Relaxed structures from a DFT study of an N dangling bond (backed by two Ga and one Al) near the interface of SiO2 on the polar faces of Al0.25Ga0.75N

They can include metastable forms and reference structures, such as a clean host or a free molecule. Learned potentials proposed many of the starting structures, and made any amorphous part.

A periodic cell (Al20Ga59H5N75O73Si33, charge +2, net moment 1 μB), relaxed in r2SCAN:
265
Lattice="11.4786 0 0 -0.4415 11.4701 0 0.8757 -0.6175 24.9292" pbc="T T T"
N 2.307 8.816 0.43
N 8.522 7.175 0.505
N 4.63 11.052 0.585
N 9.421 4.151 0.697
N 3.329 5.694 0.736
N 0.186 6.423 0.704
N 5.428 7.93 0.686
N 7.237 1.908 0.848
N 6.289 4.951 0.795
N 7.786 10.315 0.844
N 1.883 0.375 0.877
N 10.363 1.104 0.94
N 4.155 2.675 0.899
N 10.757 9.547 0.861
N 1.044 3.37 1.06
Ga 10.325 7.697 1.247
Ga 4.094 9.295 1.226
Ga 3.747 0.833 1.31
Ga 8.092 5.418 1.32
Ga 1.937 7.012 1.275
Ga 7.234 8.513 1.324
Al 1.059 10.031 1.301
Ga 6.801 0.085 1.352
Ga 9.026 2.382 1.422
Ga 2.824 3.949 1.436
Ga 11.166 4.694 1.354
Al 5.029 6.195 1.427
Al 0.586 1.6 1.471
Ga 5.926 3.179 1.461
Al 9.484 10.832 1.456
N 10.294 7.707 3.224
N 4.12 9.217 3.224
N 1.116 9.963 3.213
N 6.787 0.084 3.3
N 3.739 0.847 3.278
N 0.633 1.614 3.34
N 11.185 4.682 3.308
N 8.06 5.444 3.278
N 5.021 6.218 3.306
N 1.992 6.999 3.261
N 7.174 8.474 3.268
N 9.453 10.778 3.326
N 8.988 2.397 3.362
N 5.924 3.205 3.382
N 2.837 3.982 3.373
Ga 1.967 0.309 3.889
Ga 10.329 1.106 3.95
Ga 1.049 3.413 3.948
Al 6.335 4.966 3.934
Al 3.276 5.738 3.926
Ga 0.184 6.473 3.892
Ga 8.536 7.222 3.917
Al 5.439 7.987 3.888
Al 2.398 8.746 3.896
Ga 10.796 9.489 3.879
Ga 7.67 10.268 3.931
Ga 4.586 11.015 3.922
Ga 7.218 1.871 3.968
Ga 4.148 2.639 3.95
Ga 9.412 4.194 3.952
N 1.954 0.329 5.834
N 6.34 4.961 5.828
N 3.245 5.746 5.826
N 5.429 8.02 5.795
N 2.419 8.728 5.823
N 10.789 9.503 5.828
N 10.329 1.101 5.883
N 7.203 1.831 5.907
N 4.133 2.638 5.889
N 1.01 3.432 5.885
N 9.458 4.203 5.895
N 0.201 6.443 5.866
N 8.539 7.24 5.869
N 7.635 10.301 5.887
N 4.612 11 5.888
Al 1.943 6.974 6.437
Al 6.776 0.079 6.492
Ga 3.714 0.831 6.488
Ga 0.631 1.61 6.483
Ga 8.991 2.386 6.471
Ga 5.912 3.175 6.5
Ga 2.797 3.945 6.461
Al 11.202 4.687 6.465
Ga 8.094 5.455 6.526
Ga 5.024 6.238 6.512
Ga 10.322 7.735 6.476
Ga 7.188 8.5 6.512
Al 4.154 9.249 6.465
Ga 1.071 10.022 6.47
Ga 9.444 10.768 6.464
N 1.942 6.952 8.341
N 6.774 0.096 8.393
N 3.685 0.877 8.444
N 0.662 1.566 8.43
N 8.989 2.374 8.395
N 2.823 3.908 8.401
N 11.198 4.661 8.357
N 10.293 7.765 8.43
N 4.192 9.223 8.379
N 1.08 10.086 8.438
N 9.453 10.756 8.404
N 5.878 3.214 8.455
N 8.049 5.435 8.484
N 5.073 6.236 8.509
N 7.148 8.472 8.481
Ga 2.395 8.753 8.933
Ga 10.325 1.091 8.992
Ga 7.218 1.896 9.039
Al 4.13 2.662 8.951
Ga 1.048 3.375 9.042
Ga 9.429 4.157 9.026
Ga 3.287 5.674 9.04
Ga 0.138 6.455 8.956
Ga 7.674 10.274 9.02
Ga 4.571 11.034 9.041
Al 1.973 0.36 9.068
Al 6.329 4.937 9.139
Ga 8.531 7.232 9.111
Ga 10.799 9.532 9.099
Al 5.432 7.998 9.163
N 4.088 2.723 10.791
N 10.307 1.108 10.897
N 9.453 4.088 10.949
N 0.161 6.489 10.889
N 2.372 8.68 10.865
N 7.706 10.279 10.938
N 2.003 0.387 11.018
N 7.261 1.904 10.992
N 0.992 3.299 10.994
N 3.211 5.711 11.031
N 4.539 11.015 11.028
N 6.325 4.916 11.104
N 8.545 7.235 11.061
N 10.843 9.578 11.111
Al 1.891 6.952 11.207
N 5.352 8.067 11.158
Ga 6.795 0.1 11.537
Ga 3.815 0.995 11.543
Ga 11.217 4.669 11.534
Al 0.558 1.524 11.587
Al 9.021 2.35 11.587
Ga 5.824 3.068 11.595
Ga 2.76 3.886 11.648
Ga 1.202 10.051 11.62
Ga 9.437 10.823 11.582
Ga 8.147 5.408 11.662
Ga 10.338 7.737 11.746
Ga 7.216 8.534 11.704
Al 3.951 9.33 11.668
Ga 4.981 6.208 11.815
O 5.055 1.934 13.029
O 2.642 9.762 13.104
O 11.713 0.926 13.198
H 2.747 3.769 13.178
O 6.946 -0.083 13.305
O 9.318 2.118 13.274
O 11.394 5.122 13.276
H 10.493 7.854 13.277
O 8.712 5.189 13.367
O 7.533 8.895 13.469
O 4.999 5.995 13.632
O 9.085 11.018 13.754
Si 10.3 1.061 13.987
Si 7.497 10.389 14.063
Si 10.1 5.204 14.215
O 3.263 7.671 14.544
Si 5.186 2.236 14.646
Si 2.979 9.251 14.665
O 6.372 3.369 14.757
Si 4.124 6.338 14.946
O 4.376 10.008 14.884
O 3.712 2.702 15.122
O 10.156 3.983 15.25
O 2.973 5.214 15.213
O 10.067 6.542 15.156
O 10.623 1.435 15.521
O 5.574 0.98 15.57
O 6.895 10.446 15.573
O 1.145 3.216 15.69
Si 2.677 3.736 15.812
O 7.735 5.557 15.846
O 1.853 9.491 15.795
Si 5.342 10.876 15.85
Si 11.067 2.927 16.042
Si 7.102 4.042 16.054
O 5.007 6.578 16.324
Si 8.907 6.647 16.277
O 8.584 8.239 16.496
O 10.874 9.602 16.621
O 8.121 2.989 16.735
O 5.898 4.262 17.12
Si 0.923 9.335 17.132
Si 9.425 9.362 17.333
O 4.83 10.506 17.33
O 2.978 3.785 17.376
O 10.61 3.047 17.599
O 8.581 10.723 17.611
Si 5.563 5.757 17.65
O 9.438 6.154 17.726
O 1.037 7.878 17.875
Si 9.046 2.945 18.081
O 1.391 10.467 18.21
O 6.902 6.269 18.466
Si 3.112 4.607 18.738
O 4.374 5.628 18.728
O 9.813 8.865 18.832
Si 5.32 -0.461 18.864
Si 8.425 0.022 18.935
O 8.864 1.564 18.874
Si 8.405 5.757 18.915
O 4.417 0.885 19.04
O 1.809 5.529 18.978
O 6.842 -0.042 19.11
O 8.544 4.145 19.063
Si 1.353 7.053 19.259
Si 1.606 -0.404 19.709
O 1.975 1.167 19.811
O 3.356 3.416 19.795
O 4.414 9.762 19.814
Si 3.456 1.819 19.966
O 2.559 7.834 20.004
O 11.119 10.83 20.147
Si 9.878 9.807 20.163
O 8.575 10.741 20.248
O 8.882 6.455 20.292
O 11.549 6.888 20.254
Si 3.214 9.129 20.708
O 2.097 10.303 20.797
Si 10.164 7.112 21.04
O 9.978 8.698 21.316
O 4.086 1.731 21.453
O 5.885 -0.253 22.05
O 3.604 8.697 22.245
Si 5.061 1.044 22.477
O 10.132 6.468 22.566
O 6.278 1.937 23.142
O 6.107 8.61 23.14
O 1.589 7.237 23.22
O 5.421 4.004 23.34
O 8.887 4.159 23.348
O 11.54 4.229 23.279
O 10.171 1.898 23.416
O 2.816 4.607 23.351
O 7.425 6.201 23.427
O 4.78 6.466 23.478
Si 2.658 8.369 23.542
Ga 6.009 10.347 23.548
O 8.189 -0.58 23.572
O 1.534 0.884 23.558
O 8.675 8.303 23.581
O 10.328 10.324 23.605
O 4.11 0.479 23.692
Ga 1.257 5.502 23.681
Si 9.02 6.741 23.699
O 1.893 9.813 23.686
Si 10.267 3.443 23.811
Ga 7.159 4.194 23.787
Ga 11.263 0.571 23.889
Si 4.247 4.98 23.881
Si 6.157 7.229 23.851
Si 8.859 9.841 24
Si 2.658 -0.116 24.055
H 8.131 1.261 24.753
H 5.099 2.109 24.814
H 11.58 9.029 24.77

A periodic cell (Al20Ga59H5N75O73Si33, charge +3), relaxed in r2SCAN:
265
Lattice="11.4786 0 0 -0.4415 11.4701 0 0.8757 -0.6175 24.9292" pbc="T T T"
N 2.296 8.743 0.44
N 8.496 7.093 0.482
N 4.639 10.996 0.574
N 9.427 4.078 0.694
N 5.405 7.85 0.699
N 6.236 4.838 0.766
N 3.257 5.585 0.786
N 0.169 6.294 0.756
N 10.765 9.476 0.841
N 7.775 10.225 0.823
N 1.974 0.238 0.851
N 10.237 1.007 0.887
N 7.191 1.849 0.856
N 4.098 2.635 0.949
Al 0.532 1.43 0.955
Ga 10.295 7.618 1.233
Ga 4.095 9.237 1.208
Ga 6.808 0.017 1.331
Ga 3.789 0.781 1.31
Ga 8.034 5.344 1.261
Ga 1.917 6.949 1.296
Ga 7.212 8.428 1.298
Al 1.07 9.946 1.299
Ga 8.973 2.337 1.395
Al 5.004 6.106 1.407
Al 9.458 10.744 1.43
Ga 5.887 3.117 1.5
Ga 11.12 4.592 1.495
N 0.953 3.051 1.587
Ga 2.78 3.861 1.58
N 0.697 1.918 3.055
N 10.279 7.744 3.22
N 4.12 9.226 3.223
N 1.111 10.008 3.21
N 6.799 0.081 3.291
N 3.781 0.873 3.277
N 8.963 2.44 3.334
N 8.04 5.454 3.254
N 5.025 6.225 3.302
N 1.981 7.029 3.287
N 7.179 8.485 3.26
N 9.478 10.82 3.3
N 5.924 3.203 3.415
N 11.14 4.766 3.413
N 2.875 4.035 3.481
Ga 2.009 0.373 3.775
Ga 10.313 1.185 3.828
Al 6.329 4.978 3.932
Ga 0.166 6.545 3.925
Ga 8.527 7.227 3.902
Al 5.445 7.996 3.873
Al 2.403 8.778 3.899
Ga 10.795 9.518 3.87
Ga 7.68 10.274 3.915
Ga 4.603 11.011 3.918
Ga 7.213 1.867 3.965
Ga 4.161 2.662 3.995
Ga 1.066 3.576 4.017
Ga 9.373 4.233 3.973
Al 3.297 5.792 3.959
N 1.932 0.4 5.74
N 10.366 1.156 5.783
N 6.339 4.989 5.833
N 5.435 8.051 5.79
N 2.418 8.776 5.825
N 10.789 9.541 5.815
N 7.214 1.852 5.904
N 4.14 2.669 5.924
N 1.014 3.486 5.925
N 9.447 4.237 5.913
N 3.25 5.801 5.859
N 0.2 6.498 5.897
N 8.542 7.266 5.865
N 7.647 10.333 5.873
N 4.612 11.029 5.886
Ga 9.003 2.413 6.448
Ga 1.07 10.079 6.433
Ga 9.456 10.82 6.423
Al 6.78 0.104 6.486
Ga 3.708 0.86 6.469
Ga 0.636 1.66 6.47
Ga 5.927 3.203 6.505
Ga 2.816 3.995 6.477
Al 11.191 4.741 6.477
Ga 8.085 5.489 6.534
Ga 5.035 6.276 6.523
Al 1.942 7.025 6.455
Ga 10.314 7.78 6.481
Ga 7.194 8.53 6.502
Al 4.159 9.278 6.462
N 6.777 0.126 8.386
N 3.681 0.908 8.428
N 0.666 1.604 8.413
N 9.001 2.4 8.373
N 2.828 3.95 8.416
N 11.198 4.707 8.368
N 1.94 6.997 8.361
N 10.291 7.813 8.438
N 4.195 9.256 8.377
N 1.083 10.137 8.411
N 9.46 10.806 8.371
N 5.887 3.245 8.459
N 8.05 5.472 8.49
N 5.08 6.272 8.52
N 7.151 8.508 8.476
Al 4.136 2.692 8.944
Ga 2.394 8.804 8.935
Ga 10.334 1.125 8.989
Ga 7.229 1.924 9.029
Ga 1.051 3.414 9.033
Ga 9.43 4.186 9.021
Ga 3.293 5.72 9.046
Ga 0.137 6.5 8.962
Ga 7.685 10.31 9.007
Ga 4.571 11.066 9.034
Al 1.976 0.398 9.066
Al 6.332 4.971 9.147
Ga 8.532 7.268 9.114
Ga 10.804 9.582 9.087
Al 5.435 8.035 9.168
N 4.085 2.762 10.79
N 10.312 1.143 10.889
N 9.452 4.121 10.937
N 0.155 6.535 10.901
N 2.371 8.728 10.868
N 7.715 10.313 10.926
N 2.006 0.429 11.014
N 7.266 1.936 10.98
N 0.988 3.337 10.989
N 3.208 5.753 11.038
N 4.541 11.051 11.018
N 6.325 4.949 11.108
N 8.541 7.271 11.063
N 10.846 9.622 11.11
Al 1.889 7.001 11.216
N 5.352 8.104 11.164
Ga 6.794 0.133 11.525
Ga 11.208 4.705 11.53
Ga 3.82 1.03 11.552
Al 0.561 1.56 11.585
Al 9.023 2.386 11.583
Ga 5.83 3.101 11.594
Ga 2.76 3.929 11.627
Ga 1.207 10.098 11.637
Ga 9.436 10.862 11.596
Ga 8.148 5.436 11.665
Ga 10.331 7.783 11.74
Ga 7.213 8.572 11.705
Al 3.951 9.372 11.679
Ga 4.984 6.246 11.824
O 5.058 1.94 13.006
O 2.646 9.811 13.114
O 11.718 0.958 13.192
H 2.707 3.816 13.169
O 6.953 -0.054 13.289
O 9.327 2.154 13.266
O 11.395 5.137 13.273
H 10.454 7.9 13.284
O 8.715 5.212 13.362
O 7.543 8.934 13.465
O 4.984 6.006 13.633
O 9.093 11.053 13.729
Si 10.306 1.096 13.982
Si 7.505 10.428 14.061
Si 10.097 5.222 14.211
O 3.241 7.688 14.51
Si 5.178 2.249 14.629
O 6.368 3.378 14.728
Si 2.991 9.274 14.675
Si 4.098 6.359 14.942
O 4.411 9.996 14.876
O 3.691 2.728 15.058
O 10.073 6.566 15.143
O 2.949 5.229 15.204
O 10.157 4.008 15.252
O 10.618 1.458 15.517
O 5.54 0.989 15.555
O 6.914 10.5 15.569
O 1.135 3.232 15.7
Si 2.67 3.745 15.803
O 7.733 5.583 15.817
O 1.9 9.518 15.832
Si 5.349 10.891 15.852
Si 7.095 4.067 16.025
Si 11.057 2.946 16.053
O 4.971 6.604 16.32
Si 8.907 6.669 16.267
O 8.62 8.265 16.496
O 10.919 9.63 16.623
O 8.109 3.01 16.709
O 5.882 4.287 17.076
Si 0.957 9.352 17.166
Si 9.473 9.382 17.338
O 4.854 10.506 17.328
O 3.015 3.762 17.355
O 10.583 3.054 17.602
Si 5.54 5.77 17.636
O 8.618 10.735 17.614
O 9.426 6.15 17.708
O 1.048 7.878 17.879
Si 9.013 2.951 18.07
O 1.419 10.477 18.26
O 6.884 6.287 18.431
Si 3.115 4.573 18.732
O 4.363 5.614 18.721
O 9.88 8.891 18.833
Si 8.454 0.009 18.946
O 8.815 1.571 18.86
O 1.793 5.481 18.939
Si 8.379 5.764 18.894
Si 4.912 10.947 18.885
O 8.505 4.152 19.046
O 6.881 -0.14 19.149
O 4.46 0.825 19.074
Si 1.343 7.007 19.243
Si 1.683 -0.432 19.785
O 3.373 3.38 19.779
O 4.441 9.665 19.785
O 2.099 1.118 20.006
Si 3.583 1.803 20.041
O 2.567 7.755 19.988
O 11.536 6.84 20.237
Si 9.939 9.802 20.184
O 11.194 10.812 20.237
O 8.853 6.475 20.257
O 8.656 10.766 20.256
Si 3.256 9.028 20.696
O 2.158 10.212 20.834
Si 10.149 7.074 21.027
O 9.996 8.663 21.314
O 4.395 1.852 21.442
O 5.847 -0.307 22.072
O 3.635 8.541 22.218
Si 5.273 1.114 22.544
O 10.073 6.379 22.527
O 6.088 8.542 23.181
O 6.464 1.885 23.346
O 10.18 1.87 23.328
O 5.328 4.049 23.29
O 11.478 4.21 23.251
O 1.545 7.195 23.281
O 8.802 4.08 23.43
O 2.738 4.542 23.408
O 7.362 6.137 23.407
Si 2.693 8.27 23.525
Ga 6.034 10.289 23.517
O 4.112 0.588 23.643
O 4.661 6.469 23.584
O 8.676 8.208 23.563
O 1.981 9.768 23.59
O 10.338 10.211 23.552
O 7.781 10.816 23.553
Ga 7.037 3.697 23.738
Ga 1.2 5.452 23.711
Si 8.938 6.619 23.655
Ga 11.131 0.471 23.819
Si 10.23 3.405 23.796
Si 4.177 4.94 23.908
Si 6.124 7.135 23.851
Si 2.79 -0.21 24.031
O 1.505 0.797 23.95
Si 8.86 9.73 23.972
H 11.597 8.947 24.747
H 8.024 1.213 24.759
H 5.024 2.125 24.866

A periodic cell (Al20Ga59H5N75O73Si33, net moment 1 μB), relaxed in HSE06:
265
Lattice="11.4786 0 0 -0.4415 11.4701 0 0.8757 -0.6175 24.9292" pbc="T T T"
N 8.498 7.179 0.494
N 2.303 8.837 0.456
N 4.629 11.061 0.603
N 9.399 4.155 0.692
N 3.3 5.716 0.721
N 0.164 6.447 0.713
N 5.426 7.933 0.699
N 6.24 4.891 0.753
N 1.895 0.402 0.891
N 10.365 1.126 0.949
N 7.229 1.902 0.883
N 10.76 9.565 0.857
N 7.787 10.319 0.859
N 4.143 2.687 0.959
N 1.029 3.394 1.064
Ga 10.296 7.715 1.238
Ga 4.096 9.298 1.224
Ga 3.754 0.843 1.331
Ga 11.134 4.716 1.34
Ga 8.027 5.409 1.254
Ga 1.925 7.029 1.272
Ga 7.222 8.511 1.314
Al 1.059 10.056 1.295
Ga 6.798 0.082 1.362
Ga 9.014 2.393 1.42
Ga 2.819 3.977 1.428
Al 5.023 6.174 1.38
Al 9.486 10.849 1.45
Al 0.588 1.616 1.473
Ga 5.916 3.169 1.51
N 8.037 5.45 3.244
N 10.277 7.72 3.217
N 4.11 9.226 3.227
N 1.107 9.977 3.211
N 6.778 0.087 3.312
N 3.733 0.853 3.3
N 0.627 1.627 3.34
N 11.167 4.694 3.296
N 5.01 6.218 3.281
N 1.977 7.011 3.259
N 7.163 8.482 3.262
N 9.446 10.79 3.321
N 8.977 2.405 3.361
N 5.915 3.205 3.42
N 2.821 3.997 3.371
Ga 1.958 0.32 3.886
Ga 10.322 1.119 3.938
Ga 1.034 3.432 3.937
Ga 9.39 4.21 3.931
Al 6.323 4.976 3.924
Al 3.267 5.751 3.914
Ga 0.169 6.484 3.879
Ga 8.517 7.221 3.897
Al 5.427 7.987 3.868
Al 2.389 8.755 3.888
Ga 10.786 9.498 3.868
Ga 7.662 10.27 3.921
Ga 4.579 11.017 3.925
Ga 7.213 1.871 3.975
Ga 4.129 2.652 3.955
N 1.943 0.337 5.83
N 6.329 4.973 5.819
N 3.237 5.756 5.815
N 8.526 7.246 5.849
N 5.419 8.025 5.78
N 2.408 8.737 5.814
N 10.778 9.511 5.815
N 10.32 1.11 5.87
N 7.194 1.838 5.909
N 4.118 2.648 5.892
N 0.998 3.443 5.872
N 9.443 4.214 5.876
N 0.19 6.452 5.852
N 7.626 10.307 5.878
N 4.602 11.006 5.889
Al 11.188 4.695 6.449
Al 1.931 6.981 6.423
Ga 9.434 10.778 6.449
Al 6.769 0.085 6.486
Ga 3.703 0.839 6.481
Ga 0.62 1.622 6.468
Ga 8.984 2.397 6.458
Ga 5.9 3.188 6.49
Ga 2.782 3.958 6.453
Ga 8.082 5.464 6.517
Ga 5.015 6.247 6.501
Ga 10.306 7.742 6.459
Ga 7.178 8.506 6.497
Al 4.147 9.252 6.451
Ga 1.059 10.029 6.456
N 11.187 4.665 8.334
N 1.933 6.96 8.326
N 6.764 0.106 8.38
N 3.676 0.883 8.435
N 0.652 1.576 8.412
N 8.98 2.383 8.376
N 5.869 3.227 8.443
N 2.813 3.918 8.388
N 10.279 7.769 8.405
N 4.182 9.229 8.364
N 1.069 10.091 8.42
N 9.442 10.764 8.384
N 8.038 5.443 8.468
N 5.065 6.245 8.494
N 7.137 8.48 8.461
Al 4.119 2.676 8.937
Ga 0.12 6.46 8.934
Ga 2.386 8.76 8.912
Al 1.958 0.368 9.04
Ga 10.313 1.1 8.967
Ga 7.211 1.909 9.02
Ga 1.035 3.389 9.031
Ga 9.419 4.164 9.014
Ga 3.281 5.682 9.026
Ga 7.661 10.28 8.999
Ga 4.565 11.039 9.022
Al 6.323 4.951 9.135
Ga 8.516 7.238 9.102
Al 5.426 8.006 9.149
Ga 10.78 9.535 9.072
N 4.088 2.723 10.774
N 2.362 8.687 10.847
N 10.301 1.115 10.869
N 9.435 4.104 10.924
N 0.158 6.485 10.857
N 7.696 10.29 10.915
N 1.991 0.385 10.991
N 7.256 1.913 10.968
N 0.993 3.307 10.976
N 3.206 5.721 11.01
N 8.537 7.241 11.042
N 4.533 11.02 11.01
N 6.316 4.93 11.096
N 5.346 8.077 11.139
N 10.828 9.577 11.07
Al 1.878 6.951 11.164
Ga 6.796 0.111 11.514
Ga 3.801 0.995 11.481
Al 0.549 1.537 11.547
Al 9.025 2.367 11.543
Ga 11.199 4.671 11.516
Ga 9.435 10.831 11.534
Ga 5.822 3.079 11.574
Ga 2.749 3.89 11.643
Ga 1.176 10.047 11.556
Ga 8.163 5.405 11.659
Ga 10.334 7.735 11.732
Ga 7.221 8.541 11.679
Al 3.944 9.332 11.653
Ga 4.974 6.216 11.795
O 5.08 1.998 13.032
O 2.696 9.719 13.108
O 11.714 0.944 13.161
O 9.319 2.134 13.233
H 2.802 3.781 13.167
O 6.936 -0.072 13.282
O 11.381 5.146 13.251
H 10.545 7.848 13.251
O 8.695 5.252 13.374
O 7.529 8.92 13.445
O 4.975 6.058 13.623
O 9.082 11.043 13.717
Si 10.3 1.082 13.941
Si 7.499 10.411 14.029
Si 10.082 5.236 14.184
Si 5.208 2.275 14.643
O 3.273 7.694 14.662
Si 3.008 9.274 14.689
O 6.38 3.417 14.784
O 4.388 10.048 14.932
Si 4.141 6.353 14.968
O 3.735 2.709 15.15
O 10.169 4.001 15.216
O 3.003 5.219 15.235
O 10.089 6.547 15.171
O 10.634 1.457 15.473
O 5.617 1.017 15.555
O 6.925 10.478 15.551
O 1.161 3.227 15.682
Si 2.692 3.742 15.821
O 1.877 9.549 15.813
O 7.753 5.581 15.898
Si 5.382 10.92 15.857
Si 11.074 2.946 16.001
Si 7.125 4.069 16.075
O 5.05 6.561 16.334
Si 8.947 6.66 16.289
O 8.639 8.255 16.527
O 8.145 3.007 16.738
O 10.917 9.649 16.653
O 5.936 4.259 17.162
Si 0.967 9.392 17.161
O 2.972 3.79 17.389
Si 9.47 9.384 17.356
O 4.914 10.579 17.357
O 10.629 3.045 17.567
O 8.606 10.731 17.637
Si 5.592 5.755 17.669
O 9.466 6.169 17.742
O 1.081 7.937 17.916
Si 9.077 2.959 18.072
O 1.433 10.537 18.229
O 6.921 6.27 18.495
Si 3.13 4.607 18.749
O 4.388 5.631 18.728
Si 5.382 -0.456 18.911
O 8.885 1.582 18.869
Si 8.432 5.77 18.922
O 9.876 8.908 18.853
Si 8.476 0.034 18.965
O 1.828 5.54 18.976
O 4.494 0.89 19.116
O 8.59 4.158 19.063
O 6.906 -0.07 19.191
Si 1.385 7.065 19.276
Si 1.689 -0.377 19.754
O 3.393 3.426 19.806
O 4.452 9.73 19.793
O 2.108 1.169 19.964
O 2.613 7.807 20.014
Si 3.589 1.85 20.076
Si 9.959 9.839 20.185
O 11.196 10.865 20.177
O 8.911 6.49 20.28
O 11.579 6.893 20.27
O 8.668 10.786 20.272
Si 3.271 9.103 20.717
O 2.143 10.255 20.8
Si 10.187 7.125 21.051
O 10.046 8.717 21.322
O 4.342 1.886 21.5
O 5.802 -0.248 22.102
O 3.636 8.661 22.243
Si 5.247 1.162 22.6
O 10.094 6.467 22.56
O 5.367 4.211 23.226
O 6.154 8.644 23.18
O 11.468 4.305 23.296
O 2.771 4.726 23.336
O 1.557 7.321 23.267
O 6.433 1.948 23.381
O 10.214 1.924 23.39
O 8.781 4.101 23.394
O 7.407 6.265 23.409
Ga 6.029 10.382 23.539
O 8.214 -0.558 23.597
O 1.559 0.902 23.581
O 4.689 6.622 23.557
O 8.742 8.338 23.582
Si 2.701 8.387 23.559
O 10.345 10.357 23.644
O 4.14 0.65 23.745
Ga 7.022 3.719 23.729
Ga 1.208 5.57 23.685
Si 8.962 6.753 23.682
O 2.019 9.875 23.687
Si 10.214 3.467 23.802
Si 4.217 5.086 23.846
Ga 11.289 0.601 23.898
Si 6.159 7.242 23.852
Si 8.875 9.861 24.02
Si 2.731 -0.048 24.065
H 8.069 1.254 24.788
H 11.582 9.05 24.768
H 5.118 2.098 24.876
